Relaxed structures: R-3m CdCl2(0001) on Cmc21 Al4CO4(110)

7 cells of CdCl2(0001) on 2 of Al4CO4(110), with [5-4-10] along [1-10]; the film is strained by +3.1% and +0.9% in the plane and −1.9% along its normal. The learned potential PET-MAD placed the film on the substrate, for up to three pairs of terminations. DFT then relaxed up to 6 Å on each side of the interface, with the rest of the substrate held and the rest of the film rigid, and the same atoms of each slab alone.

The interface (64 Al, 16 C, 28 Cd, 56 Cl and 64 O atoms), relaxed in r2SCAN+rVV10:
228
Lattice="-10.2521 0 0 -5.126 -9.0732 0 0 0 56" pbc="T T F"
O -9.778 -6.268 7.469
O -4.652 -6.268 7.469
Al -10.988 -7.149 8.293
Al -5.862 -7.149 8.293
Al -8.719 -5.441 8.493
Al -3.593 -5.441 8.493
O -10.612 -8.732 8.757
O -5.486 -8.732 8.757
C -12.26 -6.107 9.281
C -7.134 -6.107 9.281
O -9.672 -4.179 9.324
O -4.546 -4.179 9.324
O -7.185 -3.065 9.424
O -2.059 -3.065 9.424
Al -11.382 -4.448 9.898
Al -6.256 -4.448 9.898
Al -8.778 -2.738 9.87
Al -3.652 -2.738 9.87
Al -5.348 -0.024 10.432
Al -0.222 -0.024 10.432
Al -12.91 -7.204 10.722
Al -7.784 -7.204 10.722
O -12.122 -8.768 11.107
O -6.996 -8.768 11.107
O -9.516 -7.676 11.129
O -4.39 -7.676 11.129
C -9.52 -1.584 11.137
C -4.394 -1.584 11.137
O -11.156 -4.259 11.691
O -6.03 -4.259 11.691
Al -8.077 -0.731 12.107
Al -2.951 -0.731 12.107
O -12.916 -6.348 12.297
O -7.79 -6.348 12.297
Al -10.602 -2.643 12.28
Al -5.476 -2.643 12.28
Al -9.272 -7.18 12.88
Al -4.146 -7.18 12.88
O -6.955 -1.83 12.873
O -1.829 -1.83 12.873
Al -11.774 -5.276 13.064
Al -6.648 -5.276 13.064
O -13.774 -8.774 13.49
O -8.648 -8.774 13.49
C -10.342 -6.13 14.041
C -5.216 -6.13 14.041
O -10.336 -3.131 14.046
O -5.21 -3.131 14.046
O -7.719 -4.238 14.116
O -2.593 -4.238 14.116
Al -6.938 -2.641 14.462
Al -1.812 -2.641 14.462
Al -9.399 -4.546 14.677
Al -4.273 -4.546 14.677
Al -8.539 -0.009 15.257
Al -3.413 -0.009 15.257
Al -10.999 -7.178 15.473
Al -5.873 -7.178 15.473
O -10.218 -8.774 15.819
O -5.092 -8.774 15.819
O -12.728 -7.668 15.889
O -7.602 -7.668 15.889
C -7.595 -1.593 15.893
C -2.469 -1.593 15.893
O -9.29 -4.238 16.445
O -4.163 -4.238 16.445
Al -6.161 -0.736 16.861
Al -1.035 -0.736 16.861
Al -8.676 -2.641 17.04
Al -3.55 -2.641 17.04
O -10.983 -6.365 17.066
O -5.857 -6.365 17.066
Al -12.466 -7.178 17.647
Al -7.34 -7.178 17.647
O -10.159 -1.828 17.621
O -5.033 -1.828 17.621
Al -9.855 -5.273 17.826
Al -4.729 -5.273 17.826
O -11.852 -8.774 18.242
O -6.727 -8.774 18.242
C -13.547 -6.13 18.794
C -8.421 -6.13 18.794
O -8.414 -3.131 18.798
O -3.288 -3.131 18.798
O -10.924 -4.238 18.868
O -5.798 -4.238 18.868
Al -10.142 -2.641 19.214
Al -5.016 -2.641 19.214
Al -12.603 -4.546 19.43
Al -7.477 -4.546 19.43
Al -6.617 -0.009 20.01
Al -1.491 -0.009 20.01
Al -14.204 -7.178 20.225
Al -9.078 -7.178 20.225
O -13.423 -8.774 20.571
O -8.297 -8.774 20.571
O -10.806 -7.668 20.641
O -5.68 -7.668 20.641
C -10.8 -1.593 20.646
C -5.674 -1.593 20.646
O -12.463 -4.268 21.198
O -7.391 -4.211 21.196
Al -9.364 -0.745 21.624
Al -4.243 -0.737 21.607
O -3.898 -6.4 21.834
O -9.073 -6.341 21.807
Al -1.623 -2.653 21.783
Al -6.76 -2.629 21.817
Al -10.533 -7.157 22.402
Al -5.394 -7.198 22.398
O -8.231 -1.803 22.433
O -3.109 -1.824 22.356
Al -13.027 -5.291 22.594
Al -7.973 -5.225 22.576
O -15.066 -8.794 23.001
O -9.951 -8.767 23
C -6.535 -6.135 23.49
O -3.891 -4.253 23.534
O -11.633 -3.14 23.524
C -11.567 -6.115 23.616
O -6.504 -3.156 23.561
O -9.014 -4.216 23.659
Al -3.111 -2.684 23.927
Al -8.219 -2.641 24.03
Al -5.542 -4.6 24.184
Al -10.686 -4.487 24.309
Al -14.779 -8.97 24.796
Al -7.136 -7.3 24.794
Al -4.664 -0.05 24.752
Al -12.299 -7.313 24.858
O -13.915 -7.536 25.241
O -6.212 -8.692 25.346
O -8.588 -7.989 25.443
C -3.798 -1.666 25.365
O -11.418 -8.773 25.452
C -8.828 -1.536 25.506
O -5.398 -4.397 25.876
O -10.673 -4.011 25.975
Al -2.424 -0.551 26.123
Al -4.852 -2.878 26.392
Al -7.225 -0.961 26.394
Al -10.258 -2.437 26.486
O -1.382 -1.515 27.177
O -6.155 -2.068 27.252
Cl -12.258 -8.818 28.443
Cl -3.663 -3.577 28.384
Cl -8.1 -8.313 28.465
Cl -7.428 -4.847 28.746
Cl -4.587 -7.143 28.785
Cl -10.951 -5.766 28.789
Cl -9.487 -2.277 28.77
Cd -2.026 -1.645 29.264
Cd -6.139 -2.692 29.356
Cd -10.235 -7.971 29.948
Cd -13.217 -5.511 30.12
Cd -6.543 -6.7 30.317
Cd -9.434 -4.273 30.421
Cd -8.844 -0.157 30.38
Cl -4.52 -1.235 30.794
Cl -11.789 -3.5 31.221
Cl -0.956 -0.066 31.278
Cl -5.067 -4.927 31.48
Cl -7.803 -2.354 31.451
Cl -12.393 -7.567 31.579
Cl -8.791 -6.471 31.621
Cl -10.19 -8.089 34.337
Cl -6.528 -6.793 34.337
Cl -13.119 -5.497 34.337
Cl -9.457 -4.2 34.337
Cl -5.796 -2.904 34.337
Cl -2.135 -1.608 34.337
Cl -8.725 -0.312 34.337
Cd -5.797 -8.952 35.737
Cd -12.387 -7.656 35.737
Cd -8.726 -6.36 35.737
Cd -5.064 -5.064 35.737
Cd -11.655 -3.768 35.737
Cd -7.993 -2.472 35.737
Cd -4.332 -1.175 35.737
Cl -7.995 -8.52 37.137
Cl -4.333 -7.224 37.137
Cl -10.924 -5.928 37.137
Cl -7.262 -4.632 37.137
Cl -3.601 -3.335 37.137
Cl -10.191 -2.039 37.137
Cl -6.53 -0.743 37.137
Cl -5.796 -8.953 40.019
Cl -12.387 -7.657 40.019
Cl -8.725 -6.361 40.019
Cl -5.064 -5.065 40.019
Cl -11.654 -3.768 40.019
Cl -7.993 -2.472 40.019
Cl -4.331 -1.176 40.019
Cd -7.993 -8.52 41.419
Cd -4.332 -7.224 41.419
Cd -10.923 -5.928 41.419
Cd -7.261 -4.632 41.419
Cd -3.6 -3.336 41.419
Cd -10.19 -2.039 41.419
Cd -6.529 -0.743 41.419
Cl -10.191 -8.088 42.819
Cl -6.53 -6.792 42.819
Cl -13.121 -5.496 42.819
Cl -9.459 -4.199 42.819
Cl -5.798 -2.903 42.819
Cl -2.136 -1.607 42.819
Cl -8.727 -0.311 42.819
Cl -7.957 -8.535 45.768
Cl -4.296 -7.239 45.768
Cl -10.886 -5.943 45.768
Cl -7.225 -4.647 45.768
Cl -3.563 -3.351 45.768
Cl -10.154 -2.055 45.768
Cl -6.492 -0.758 45.768
Cd -10.155 -8.103 47.164
Cd -6.493 -6.807 47.164
Cd -13.084 -5.511 47.164
Cd -9.422 -4.214 47.164
Cd -5.761 -2.918 47.164
Cd -2.099 -1.622 47.164
Cd -8.69 -0.326 47.164
Cl -5.759 -8.968 48.565
Cl -12.35 -7.672 48.565
Cl -8.688 -6.375 48.565
Cl -5.027 -5.079 48.565
Cl -11.617 -3.783 48.565
Cl -7.956 -2.487 48.565
Cl -4.295 -1.191 48.565

The strained slab of R-3m CdCl2(0001) alone (28 Cd and 56 Cl atoms), relaxed in r2SCAN+rVV10:
84
Lattice="-10.2521 0 0 -5.126 -9.0732 0 0 0 33.6" pbc="T T F"
Cl -8.006 -8.485 6.815
Cl -4.344 -7.189 6.815
Cl -10.935 -5.893 6.815
Cl -7.273 -4.597 6.815
Cl -3.612 -3.301 6.815
Cl -10.203 -2.005 6.815
Cl -6.541 -0.709 6.815
Cd -10.2 -8.054 8.218
Cd -6.539 -6.758 8.218
Cd -13.129 -5.461 8.218
Cd -9.468 -4.165 8.218
Cd -5.806 -2.869 8.218
Cd -2.145 -1.573 8.218
Cd -8.736 -0.277 8.218
Cl -5.806 -8.918 9.615
Cl -12.396 -7.622 9.615
Cl -8.735 -6.326 9.615
Cl -5.074 -5.029 9.615
Cl -11.664 -3.733 9.615
Cl -8.003 -2.437 9.615
Cl -4.341 -1.141 9.615
Cl -10.165 -8.074 12.558
Cl -6.503 -6.778 12.558
Cl -13.094 -5.482 12.558
Cl -9.433 -4.186 12.558
Cl -5.771 -2.89 12.558
Cl -2.11 -1.594 12.558
Cl -8.7 -0.297 12.558
Cd -5.772 -8.938 13.958
Cd -12.362 -7.642 13.958
Cd -8.701 -6.346 13.958
Cd -5.039 -5.049 13.958
Cd -11.63 -3.753 13.958
Cd -7.968 -2.457 13.958
Cd -4.307 -1.161 13.958
Cl -7.97 -8.506 15.357
Cl -4.308 -7.209 15.357
Cl -10.899 -5.913 15.357
Cl -7.237 -4.617 15.357
Cl -3.576 -3.321 15.357
Cl -10.167 -2.025 15.357
Cl -6.505 -0.729 15.357
Cl -5.771 -8.939 18.24
Cl -12.362 -7.642 18.24
Cl -8.7 -6.346 18.24
Cl -5.039 -5.05 18.24
Cl -11.63 -3.754 18.24
Cl -7.968 -2.458 18.24
Cl -4.307 -1.162 18.24
Cd -7.969 -8.506 19.64
Cd -4.307 -7.21 19.64
Cd -10.898 -5.913 19.64
Cd -7.236 -4.617 19.64
Cd -3.575 -3.321 19.64
Cd -10.165 -2.025 19.64
Cd -6.504 -0.729 19.64
Cl -10.167 -8.073 21.039
Cl -6.505 -6.777 21.039
Cl -13.096 -5.481 21.039
Cl -9.434 -4.185 21.039
Cl -5.773 -2.889 21.039
Cl -2.111 -1.593 21.039
Cl -8.702 -0.296 21.039
Cl -7.932 -8.521 23.988
Cl -4.271 -7.225 23.988
Cl -10.861 -5.929 23.988
Cl -7.2 -4.632 23.988
Cl -3.539 -3.336 23.988
Cl -10.129 -2.04 23.988
Cl -6.468 -0.744 23.988
Cd -10.13 -8.088 25.384
Cd -6.468 -6.792 25.384
Cd -13.059 -5.496 25.384
Cd -9.397 -4.2 25.384
Cd -5.736 -2.904 25.384
Cd -2.075 -1.608 25.384
Cd -8.665 -0.311 25.384
Cl -5.734 -8.953 26.785
Cl -12.325 -7.657 26.785
Cl -8.664 -6.361 26.785
Cl -5.002 -5.065 26.785
Cl -11.593 -3.769 26.785
Cl -7.931 -2.472 26.785
Cl -4.27 -1.176 26.785
